Relaxed structures: amorphous Sb25Si17Ge14Se34.8Te9.2

A learned potential made each cell by melting and quenching, and set its density. DFT then relaxed only the atoms.

A cell of the glass (Ge11Sb20Se28Si14Te7), relaxed in r2SCAN-D3:
80
Lattice="13.5616 0 0 0 13.5616 0 0 0 13.5616" pbc="T T T"
Sb 9.98 3.473 0.204
Sb 8.256 0.304 0.38
Sb 9.093 8.194 0.783
Ge 0.753 12.488 0.865
Si 5.996 2.833 0.971
Ge 1.091 9.937 1.178
Se 4.092 4.101 1.46
Sb 2.478 0.844 1.624
Sb 7.291 6.169 1.752
Ge 11.096 11.42 1.889
Te 1.623 6.535 2.052
Se 3.337 10.347 2.104
Sb 12.501 5.747 2.531
Sb 11.858 8.895 2.523
Se 12.65 13.136 2.481
Te 7.525 9.853 2.676
Sb 8.798 12.444 2.753
Sb 9.299 4.405 2.874
Te 7.372 2.324 3.077
Si 3.224 12.427 3.095
Sb 13.316 2.971 3.259
Se 5.338 12.85 3.969
Ge 9.61 9.045 4.186
Se 13.558 9.734 4.357
Si 2.206 6.403 4.517
Ge 1.511 4.127 4.998
Te 4.627 6.656 5.096
Se 2.062 12.534 5.113
Te 11.649 2.523 5.35
Se 3.355 2.683 5.271
Si 0.663 7.896 5.545
Se 12.38 6.478 5.698
Se 8.561 7.497 5.73
Se 10.095 10.737 5.801
Si 4.198 12.202 5.831
Sb 5.463 4.059 5.884
Se 4.627 9.977 6.081
Sb 13.395 4.591 7.174
Si 9.221 9.126 7.184
Se 8.752 3.259 7.36
Se 4.868 13.38 7.657
Sb 1.107 8.699 7.991
Se 9.133 13.257 8.003
Si 3.539 9.744 8.088
Sb 2.141 6.092 8.388
Se 5.161 4.02 8.465
Se 10.841 8.163 8.485
Se 7.587 10.012 8.506
Te 12.809 11.646 8.478
Si 9.332 1.741 8.967
Si 7.385 4.052 9.085
Si 3.873 11.928 9.122
Se 4.737 8.249 9.365
Sb 11.6 4.518 9.594
Si 11.208 10.072 9.641
Ge 9.195 11.443 9.567
Se 11.505 1.948 9.662
Se 8.156 5.956 9.828
Se 2.175 13.237 10.003
Se 7.723 2.189 10.52
Si 0.649 11.645 10.547
Ge 1.477 6.522 10.916
Se 5.26 11.606 10.878
Ge 4.11 9.502 11.364
Se 4.337 2.403 11.632
Ge 13.375 4.812 11.674
Sb 1.233 9.332 11.833
Ge 12.021 9.318 11.834
Sb 7.699 8.744 11.91
Se 3.46 5.973 12.108
Se 10.787 7.207 12.075
Sb 8.648 11.625 12.184
Te 12.755 12.995 12.248
Se 0.992 3.07 12.877
Si 3.156 3.86 12.913
Sb 7.371 4.463 12.95
Si 11.054 11.17 13.036
Se 5.504 8.79 13.191
Ge 11.828 5.451 13.448
Sb 5.006 0.639 13.506

A cell of the glass (Ge11Sb20Se28Si13Te8), relaxed in r2SCAN-D3:
80
Lattice="13.5839 0 0 0 13.5839 0 0 0 13.5839" pbc="T T T"
Se 4.404 10.239 0.067
Si 13.076 9.406 0.317
Se 10.433 12.351 0.603
Se 11.942 4.874 0.667
Se 2.862 0.888 0.787
Ge 0.827 2.223 1.027
Se 7.311 8.367 1.049
Sb 5.011 3.787 1.183
Sb 0.986 4.991 1.16
Se 0.39 11.206 1.295
Se 11.312 8.586 1.495
Ge 8.394 6.164 1.551
Ge 2.324 9.572 1.657
Sb 6.233 12.804 2.492
Se 4.154 5.762 2.647
Se 8.729 2.488 2.744
Se 13.111 1.291 2.813
Ge 6.363 1.92 2.787
Sb 4.94 9.374 3.441
Sb 3.62 12.078 3.472
Se 1.637 7.979 3.942
Sb 0.003 6.023 4.02
Se 3.194 1.469 4.138
Si 1.031 1.543 4.463
Sb 7.611 9.522 4.589
Ge 5.288 5.986 4.729
Si 8.376 3.495 4.756
Te 7.882 5.961 4.84
Sb 10.024 13.014 4.917
Se 11.094 10.595 5.024
Sb 0.853 10.458 5.113
Sb 7.2 12.28 5.137
Se 6.417 2.247 5.324
Se 0.732 3.684 5.497
Se 10.259 3.298 5.974
Si 4.961 4.012 5.962
Sb 4.23 8.223 6.021
Te 13.539 13.5 6.09
Sb 3.564 11.328 6.253
Si 2.753 3.76 6.669
Se 10.46 7.457 7.103
Te 6.705 8.826 7.204
Te 0.169 6.64 7.29
Sb 11.045 9.907 7.547
Se 9.754 13.371 7.469
Ge 2.065 13.254 7.665
Sb 0.361 9.411 7.775
Ge 9.654 2.106 8.082
Ge 2.695 1.984 8.195
Te 6.075 4.464 8.153
Sb 2.81 5.938 8.15
Se 12.573 3.281 8.791
Sb 5.191 1.856 9.067
Ge 9.217 7.442 9.272
Se 0.801 12.627 9.701
Si 1.061 2.808 9.761
Te 3.346 8.929 9.895
Se 9.517 5.086 10.064
Si 11.715 4.683 10.452
Te 5.872 8.172 10.664
Se 12.987 6.51 10.786
Se 10.641 13.033 10.758
Sb 2.132 4.86 10.903
Si 1.011 0.92 11.073
Ge 10.897 7.95 11.208
Te 4.646 12.887 11.158
Sb 4.467 3.204 11.479
Se 8.736 9.904 11.732
Se 12.37 9.97 11.722
Sb 2.693 10.918 11.797
Si 3.12 1.062 12.089
Si 10.364 11.247 12.15
Si 11.729 3.428 12.42
Si 13.067 1.51 12.738
Si 10.977 0.472 12.774
Se 9.699 2.374 12.754
Sb 5.184 7.624 13.389
Se 6.966 4.939 13.493
Ge 10.338 7.011 13.523
Se 1.241 8.017 13.526

A cell of the glass (Ge11Sb20Se28Si14Te7), relaxed in r2SCAN-D3:
80
Lattice="13.5616 0 0 0 13.5616 0 0 0 13.5616" pbc="T T T"
Ge 4.076 4.62 0.038
Se 9.719 5.213 0.075
Se 0.349 8.845 0.141
Sb 11.44 9.759 0.122
Si 5.903 11.318 0.081
Se 8.137 10.692 0.239
Sb 4.199 9.383 0.506
Se 9.77 1.578 0.765
Sb 1.722 5.453 1.005
Si 1.191 2.986 1.349
Si 3.539 13.56 1.253
Si 11.761 0.7 1.457
Se 5.748 13.061 1.565
Se 6.444 6.844 1.75
Se 2.019 11.998 1.874
Se 4.991 3.388 1.968
Ge 3.042 2 2.453
Si 12.917 2.37 2.631
Te 11.572 12.128 2.761
Sb 8.95 2.821 2.891
Ge 4.585 5.815 3.114
Sb 11.396 4.347 3.358
Se 9.116 7.263 3.856
Se 12.294 8.983 4.066
Se 6.025 9.108 4.543
Te 9.008 0.744 4.826
Ge 13.478 1.638 4.848
Ge 2.529 1.895 4.886
Se 6.096 5.274 5.043
Si 7.214 7.189 5.124
Ge 13.261 6.923 5.157
Sb 2.663 10.181 5.164
Si 10.441 8.516 5.264
Sb 11.742 13.19 5.337
Se 4.386 0.482 5.583
Se 2.832 4.141 5.739
Se 1.041 12.143 5.66
Se 9.356 10.511 5.85
Te 12.169 3.626 5.978
Ge 8.04 2.81 6.306
Si 7.272 9.719 6.372
Se 1.429 8.468 6.757
Si 5.726 1.819 6.936
Te 11.342 7.022 7.049
Se 7.582 7.678 7.351
Si 4.01 10.423 7.439
Si 4.124 3.431 7.504
Se 6.164 11.295 7.586
Sb 3.806 7.814 7.812
Sb 0.432 11.434 8.102
Sb 9.511 2.669 8.645
Sb 10.056 13.372 8.872
Te 12.885 0.372 8.954
Sb 0.484 4.28 9
Se 2.895 11.763 8.959
Se 5.737 0.919 9.101
Sb 2.486 2.192 9.132
Sb 5.614 5.012 9.063
Ge 7.103 2.805 9.768
Se 8.867 9.951 10.13
Se 8.336 5.895 10.409
Sb 2.79 8.268 10.461
Se 11.513 7.487 10.597
Ge 1.741 5.873 10.831
Sb 11.441 10.058 10.782
Sb 3.681 4.073 10.987
Te 12.901 3.29 11.402
Se 5.958 12.002 11.441
Se 9.633 13.265 11.471
Si 8.194 11.508 11.632
Sb 5.378 8.197 11.725
Se 7.143 2.709 12.17
Te 3.235 0.567 12.349
Si 7.81 4.915 12.347
Sb 9.65 7.589 12.449
Ge 13.46 5.886 12.551
Ge 0.886 1.682 12.905
Sb 1.888 10.845 13.018
Se 12.823 13.499 13.111
Si 5.925 6.093 13.234

A cell of the glass (Ge11Sb20Se27Si13Te7), relaxed in r2SCAN-D3:
78
Lattice="13.4548 0 0 0 13.4548 0 0 0 13.4548" pbc="T T T"
Se 13.402 0.884 0.331
Se 1.71 3.608 0.303
Ge 5.236 9.098 0.523
Se 6.256 11.274 0.665
Se 7.296 1.365 1.145
Se 8.292 5.001 1.058
Se 12.056 5.97 1.062
Si 0.798 5.335 1.497
Se 11.741 11.308 1.644
Ge 2.563 6.973 1.702
Se 2.155 11.222 1.693
Sb 9.193 8.654 1.946
Sb 4.415 4.933 1.979
Se 10.663 2.484 2.232
Si 8.424 3.012 2.192
Si 11.45 4.572 2.824
Si 0.248 11.687 2.758
Si 8.237 6.419 2.883
Sb 7.37 10.692 2.939
Sb 5.202 8.824 3.167
Ge 2.461 8.997 3.377
Ge 5.966 6.367 3.604
Te 0.325 4.21 3.754
Se 0.456 0.274 3.905
Sb 11.089 8.175 4.156
Se 7.707 3.218 4.376
Sb 5.679 1.551 4.616
Se 13.367 10.378 4.643
Sb 3.63 3.614 4.653
Sb 9.936 5.596 4.673
Si 1.034 12.182 5.477
Se 3.259 11.832 5.559
Te 2.747 7.242 5.699
Sb 5.109 5.617 6.019
Ge 0.07 6.749 6.173
Te 9.814 9.4 6.372
Sb 11.337 13.328 6.929
Si 6.166 1.219 7.227
Se 6.778 12.436 7.211
Se 5.377 9.21 7.336
Sb 2.917 9.991 7.419
Se 0.198 12.335 7.618
Te 8.433 2.449 7.733
Sb 1.507 1.625 7.849
Sb 12.085 2.674 7.766
Se 13.381 8.513 7.997
Te 2.913 4.161 8.114
Ge 13.219 5.231 8.24
Se 10.733 5.961 8.204
Si 11.133 8.276 8.221
Si 5.68 11.056 8.694
Sb 7.519 6.838 8.802
Sb 4.429 1.737 9.101
Se 10.349 12.389 9.108
Se 3.622 11.658 9.419
Sb 5.997 4.476 9.604
Si 8.427 1.782 10.172
Se 10.465 8.966 10.232
Si 12.217 2.15 10.322
Ge 1.113 1.653 10.487
Ge 9.682 6.583 10.537
Se 6.893 10.463 10.527
Si 10.442 0.637 10.62
Te 3.604 7.608 10.555
Ge 6.251 8.17 10.626
Sb 0.004 5.681 10.898
Te 6.499 0.355 10.977
Ge 1.992 3.93 11.197
Se 7.953 3.711 11.401
Se 11.643 3.953 11.596
Se 0.009 11.532 11.573
Sb 4.326 5.074 11.924
Sb 1.811 13.266 12.311
Se 10.053 13.025 12.61
Ge 6.083 2.491 12.733
Se 6.781 7.608 12.89
Sb 2.716 8.766 13.06
Si 12.198 12.515 13.197

A cell of the glass (Ge12Sb20Se28Si14Te8), relaxed in r2SCAN-D3:
82
Lattice="13.6777 0 0 0 13.6777 0 0 0 13.6777" pbc="T T T"
Ge 1.006 1.649 0.184
Ge 8.358 6.519 0.507
Si 2.65 5.088 0.963
Sb 0.39 6.443 0.963
Te 1.919 10.386 1.112
Sb 7.216 2.709 1.343
Se 11.719 9.601 1.344
Te 9.419 12.855 1.32
Si 2.674 2.802 1.537
Se 11.306 3.556 1.571
Sb 4.682 9.399 1.584
Si 7.978 10.779 1.599
Se 5.897 11.714 1.791
Se 4.25 6.273 2.117
Se 4.801 2.215 2.353
Sb 13.571 0.467 2.632
Si 12.482 5.183 2.635
Sb -0.001 8.649 2.809
Sb 2.475 12.512 2.996
Sb 8.404 5.849 3.109
Ge 6.903 8.071 3.457
Sb 11.075 1.914 3.594
Ge 1.485 2.355 3.621
Se 11.405 6.885 3.587
Se 8.778 9.93 3.595
Sb 5.573 4.821 3.889
Si 0.1 4.175 4.318
Ge 9.471 12.259 4.436
Sb 0.059 11.967 4.501
Se 1.664 5.705 5.051
Se 7.372 13.266 5.234
Te 2.934 1.219 5.472
Se 12.139 3.205 5.588
Te 5.561 7.167 5.733
Se 1.806 9.083 6.13
Se 7.959 4.065 6.327
Se 9.159 7.661 6.475
Si 0.932 7.053 6.777
Sb 0.878 13.505 6.827
Se 12.355 7.168 6.856
Si 7.518 6.18 7.137
Se 9.818 11.285 7.194
Si 8.306 13.117 7.287
Se 9.911 1.091 7.672
Se 2.812 12.014 7.929
Si 8.818 9.3 8.072
Si 1.772 10.018 8.219
Si 8.825 3.047 8.257
Se 0.731 3.057 8.398
Sb 3.065 4.052 8.597
Se 6.644 9.634 8.597
Se 6.622 13.179 8.817
Ge 1.879 6.424 8.932
Se 10.586 4.35 8.976
Ge 12.325 8.052 9.08
Se 13.352 10.294 9.149
Se 7.073 6.236 9.328
Te 3.205 8.566 9.713
Se 7.158 2.689 9.751
Ge 9.98 8.147 9.83
Si 7.103 11.324 10.077
Si 9.342 5.781 10.337
Sb 13.454 6.181 10.549
Sb 0.63 13.427 10.672
Se 9.207 11.598 10.937
Ge 2.676 3.353 11.166
Sb 0.104 2.561 11.28
Ge 8.28 3.891 11.491
Se 5.406 11.337 11.599
Te 4.368 1.501 11.908
Ge 9.921 9.409 11.934
Sb 0.661 8.25 12.283
Se 9.737 2.143 12.364
Se 3.022 5.439 12.396
Sb 5.649 8.888 12.497
Te 12.483 12.414 12.608
Te 10.6 6.184 12.812
Si 12.215 9.854 12.788
Sb 2.502 13.33 12.909
Sb 7.762 0.61 13.081
Sb 6.478 4.769 13.2
Ge 8.081 8.975 13.593

A cell of the glass (Ge11Sb20Se28Si14Te7), relaxed in r2SCAN-D3:
80
Lattice="13.5616 0 0 0 13.5616 0 0 0 13.5616" pbc="T T T"
Sb 9.721 8.965 0.208
Ge 10.31 11.607 0.854
Sb 9.757 5.125 1.036
Sb 12.272 6.463 1.134
Se 12.693 11.654 1.183
Sb 2.694 9.813 1.299
Se 7.497 9.656 1.526
Sb 0.182 3.998 1.572
Ge 3.215 1.938 2.063
Sb 11.154 2.75 2.143
Se 2.919 6.29 2.088
Se 1.211 0.502 2.536
Se 4.743 13.253 2.461
Te 8.846 0.124 2.565
Ge 2.559 12.15 2.792
Se 6.211 5.904 3.008
Sb 7.45 2.548 3.188
Sb 0.505 8.999 3.515
Si 4.383 7.072 3.643
Te 4.802 9.605 3.567
Si 1.591 6.642 3.959
Se 0.403 4.722 4.183
Se 9.322 7.563 4.225
Se 3.634 2.914 4.362
Te 11.165 11.124 4.465
Sb 5.398 1.137 4.659
Sb 8.469 11.881 4.728
Si 7.596 6.073 4.806
Sb 2.446 10.514 4.977
Sb 10.864 4.657 5.493
Se 12.23 1.028 5.636
Se 3.281 6.68 5.588
Sb 8.141 3.683 5.744
Si 9.088 7.745 6.498
Se 6.836 7.296 6.597
Se 8.585 0.04 6.691
Se 2.5 0.355 6.777
Se 13.183 9.148 6.896
Si 11.36 10.475 6.875
Si 12.102 2.882 6.988
Si 10.764 0.302 7.236
Se 5.15 11.379 7.2
Se 10.453 6.248 7.537
Se 0.552 3.824 7.61
Se 9.341 9.686 7.645
Si 3.516 12.521 8.309
Se 11.68 12.14 8.42
Sb 2.037 2.005 8.696
Se 10.787 2.058 8.701
Te 1.682 7.182 8.993
Ge 0.438 9.436 9.163
Ge 6.155 10.459 9.233
Se 6.941 3.339 9.44
Se 5.256 6.432 9.518
Ge 4.593 2.555 9.64
Si 2.127 11.16 9.615
Se 6.827 12.912 10.021
Si 4.627 0.153 10.135
Si 3.663 7.875 10.357
Si 4.036 10.165 10.521
Sb 11.851 4.709 10.581
Sb 12.135 9.21 11.224
Sb 1.025 12.848 11.249
Te 8.225 9.338 11.409
Se 3.607 3.604 11.602
Si 7.511 3.572 11.645
Si 4.794 5.545 11.565
Te 13.254 2.679 12.008
Sb 13.302 6.7 12.043
Ge 9.819 3.938 12.176
Se 10.232 13.191 12.301
Ge 7.704 13.027 12.426
Sb 3.562 13.477 12.501
Se 3.576 7.18 12.552
Se 6.707 5.411 12.771
Ge 4.267 10.88 12.806
Sb 0.478 10.572 12.887
Ge 10.937 1.958 13.107
Ge 6.752 10.713 13.084
Te 6.732 1.772 13.238
